Relaxed structures: Fm-3m NaBr(100) on I4/mmm Ba2SnO4(001)

5 cells of NaBr(100) on 5 of Ba2SnO4(001), with [03-1] along [2-10]; the film is strained by −0.5% and −0.5% in the plane and +0.4% along its normal. The learned potential PET-MAD placed the film on the substrate, for up to three pairs of terminations. DFT then relaxed up to 6 Å on each side of the interface, with the rest of the substrate held and the rest of the film rigid, and the same atoms of each slab alone.

The interface (30 Ba, 35 Br, 35 Na, 60 O and 15 Sn atoms), relaxed in r2SCAN+rVV10:
175
Lattice="4.1438 8.2876 0 -8.2876 4.1438 0 0 0 51.84" pbc="T T F"
O -0.004 0.004 6.716
O -4.148 4.147 6.716
O -0.004 4.147 6.716
O -4.148 8.291 6.716
O -0.004 8.291 6.716
Ba -2.071 2.072 6.814
Ba -6.215 6.216 6.814
Ba -2.071 6.216 6.814
Ba 2.072 6.216 6.814
Ba -2.071 10.36 6.814
Sn -0.004 0.001 8.756
O -4.146 2.074 8.759
O -0.002 2.074 8.759
O -6.219 4.144 8.758
Sn -4.148 4.145 8.756
O -2.075 4.144 8.758
Sn -0.004 4.145 8.756
O 2.069 4.144 8.758
O -4.146 6.217 8.759
O -0.002 6.217 8.759
Sn -4.148 8.289 8.756
O -2.075 8.288 8.758
Sn -0.004 8.289 8.756
O 2.069 8.288 8.758
O -4.146 10.361 8.759
Ba -2.076 2.071 10.701
Ba -6.22 6.215 10.701
Ba -2.076 6.215 10.701
Ba 2.068 6.215 10.701
Ba -2.076 10.359 10.701
O -0.001 0.005 10.825
O -4.145 4.149 10.825
O -0.001 4.149 10.825
O -4.145 8.292 10.825
O -0.001 8.292 10.825
O -2.072 2.072 13.321
O -6.216 6.216 13.321
O -2.072 6.216 13.321
O 2.072 6.216 13.321
O -2.072 10.359 13.321
Ba 0 0 13.446
Ba -4.144 4.144 13.446
Ba 0 4.144 13.446
Ba -4.144 8.288 13.446
Ba 0 8.288 13.446
O -4.144 2.072 15.392
Sn -2.072 2.072 15.392
O 0 2.072 15.392
O -6.216 4.144 15.392
O -2.072 4.144 15.392
O 2.072 4.144 15.392
Sn -6.216 6.216 15.392
O -4.144 6.216 15.392
Sn -2.072 6.216 15.392
O 0 6.216 15.392
Sn 2.072 6.216 15.392
O -2.072 8.288 15.392
O 2.072 8.288 15.392
O -4.144 10.359 15.392
Sn -2.072 10.359 15.392
Ba 0 0 17.338
Ba -4.144 4.144 17.338
Ba 0 4.144 17.338
Ba -4.144 8.288 17.338
Ba 0 8.288 17.338
O -2.072 2.072 17.463
O -6.216 6.216 17.463
O -2.072 6.216 17.463
O 2.072 6.216 17.463
O -2.072 10.359 17.463
O -0.014 0.042 19.952
O 0.004 4.142 20.001
O -4.104 4.163 19.952
O -4.18 8.268 19.95
O 0.023 8.251 19.95
Ba -2.054 2.079 20.087
Ba -6.22 6.23 20.087
Ba -2.063 6.201 20.087
Ba 2.06 6.209 20.087
Ba -2.069 10.361 20.074
O -4.13 2.079 21.967
Sn -4.146 4.143 22.019
O -6.219 4.155 21.971
O -4.14 6.216 22.026
Sn -4.135 8.29 22.017
O -2.062 8.278 21.963
Sn 0.001 8.293 22.017
O 2.075 8.289 22.025
O -4.151 10.354 21.964
Sn -4.139 12.427 22.02
O -0.004 2.08 22.096
Sn 0.004 4.145 22.088
O 2.068 4.136 22.091
O -2.061 4.151 22.091
O 0.011 6.209 22.087
Ba -2.068 10.36 23.947
Ba -2.083 2.04 23.966
O -4.213 4.143 24.048
Ba -6.179 6.204 23.967
Ba -2.103 6.23 23.965
Ba 2.09 6.252 23.965
O -4.062 8.291 24.045
O 0 8.362 24.045
O -4.143 12.352 24.049
O 0.006 4.15 24.177
Na 0.023 4.169 26.463
Br -0.397 1.333 27.239
Br -2.815 4.61 27.243
Br 0.466 7.022 27.242
Br -5.412 7.89 27.239
Br -2.037 10.394 27.369
Na -5.698 4.971 27.486
Na -2.521 7.529 27.48
Na 0.827 9.912 27.493
Na -4.903 10.88 27.471
Na -0.366 1.338 30.259
Br -3.292 1.667 30.318
Br 0.033 4.179 30.306
Na -2.807 4.582 30.261
Br -5.74 4.998 30.316
Na 0.435 7.019 30.257
Br -2.48 7.506 30.313
Na -5.414 7.925 30.255
Br -4.928 10.838 30.31
Na -2.04 10.395 30.358
Br -0.381 1.279 33.257
Na -3.282 1.694 33.257
Na 0.034 4.18 33.257
Br -2.867 4.594 33.257
Na -5.768 5.009 33.257
Br 0.448 7.081 33.257
Na -2.453 7.495 33.257
Br -5.353 7.909 33.257
Br -2.038 10.396 33.257
Na -4.939 10.81 33.257
Na -0.381 1.279 36.215
Br -3.282 1.694 36.215
Br 0.034 4.18 36.215
Na -2.867 4.594 36.215
Br -5.768 5.009 36.215
Na 0.448 7.081 36.215
Br -2.453 7.495 36.215
Na -5.353 7.909 36.215
Na -2.038 10.396 36.215
Br -4.939 10.81 36.215
Br -0.381 1.279 39.172
Na -3.282 1.694 39.172
Na 0.034 4.18 39.172
Br -2.867 4.594 39.172
Na -5.768 5.009 39.172
Br 0.448 7.081 39.172
Na -2.453 7.495 39.172
Br -5.353 7.909 39.172
Br -2.038 10.396 39.172
Na -4.939 10.81 39.172
Na -0.37 1.283 42.148
Br -3.278 1.692 42.112
Br 0.037 4.178 42.112
Na -2.856 4.598 42.148
Br -5.764 5.007 42.112
Na 0.459 7.084 42.148
Br -2.45 7.493 42.112
Na -5.342 7.913 42.148
Na -2.027 10.399 42.148
Br -4.936 10.808 42.112
Na -3.276 1.693 45.016
Na 0.039 4.179 45.016
Na -5.762 5.008 45.016
Na -2.447 7.494 45.016
Na -4.933 10.809 45.016
Br -0.376 1.276 45.15
Br -2.862 4.591 45.15
Br 0.453 7.077 45.15
Br -5.348 7.906 45.15
Br -2.033 10.392 45.15

The strained slab of Fm-3m NaBr(100) alone (35 Br and 35 Na atoms), relaxed in r2SCAN+rVV10:
70
Lattice="4.1438 8.2876 0 -8.2876 4.1438 0 0 0 32" pbc="T T F"
Br -0.374 1.281 7.075
Br -2.859 4.591 7.075
Br 0.452 7.082 7.067
Br -5.346 7.911 7.07
Br -2.028 10.396 7.075
Na -3.277 1.693 7.21
Na 0.044 4.187 7.203
Na -5.756 5.01 7.205
Na -2.442 7.499 7.203
Na -4.93 10.814 7.205
Na -0.375 1.28 10.056
Br -3.278 1.688 10.103
Br 0.037 4.184 10.102
Na -2.865 4.592 10.062
Br -5.766 5.006 10.101
Na 0.449 7.075 10.06
Br -2.456 7.494 10.102
Na -5.351 7.91 10.061
Na -2.033 10.396 10.061
Br -4.938 10.81 10.101
Br -0.384 1.28 13.04
Na -3.285 1.695 13.04
Na 0.03 4.181 13.04
Br -2.87 4.595 13.04
Na -5.771 5.01 13.04
Br 0.445 7.082 13.04
Na -2.456 7.496 13.04
Br -5.357 7.91 13.04
Br -2.042 10.397 13.04
Na -4.942 10.811 13.04
Na -0.384 1.28 15.998
Br -3.285 1.695 15.998
Br 0.03 4.181 15.998
Na -2.87 4.595 15.998
Br -5.771 5.01 15.998
Na 0.445 7.082 15.998
Br -2.456 7.496 15.998
Na -5.357 7.91 15.998
Na -2.042 10.397 15.998
Br -4.942 10.811 15.998
Br -0.384 1.28 18.956
Na -3.285 1.695 18.956
Na 0.03 4.181 18.956
Br -2.87 4.595 18.956
Na -5.771 5.01 18.956
Br 0.445 7.082 18.956
Na -2.456 7.496 18.956
Br -5.357 7.91 18.956
Br -2.042 10.397 18.956
Na -4.942 10.811 18.956
Na -0.373 1.284 21.932
Br -3.282 1.693 21.896
Br 0.034 4.179 21.896
Na -2.859 4.599 21.932
Br -5.768 5.008 21.896
Na 0.456 7.085 21.932
Br -2.453 7.494 21.896
Na -5.345 7.914 21.932
Na -2.03 10.4 21.932
Br -4.939 10.809 21.896
Na -3.279 1.694 24.799
Na 0.036 4.18 24.799
Na -5.765 5.009 24.799
Na -2.45 7.495 24.799
Na -4.936 10.81 24.799
Br -0.379 1.276 24.933
Br -2.865 4.592 24.933
Br 0.45 7.078 24.933
Br -5.351 7.907 24.933
Br -2.036 10.393 24.933
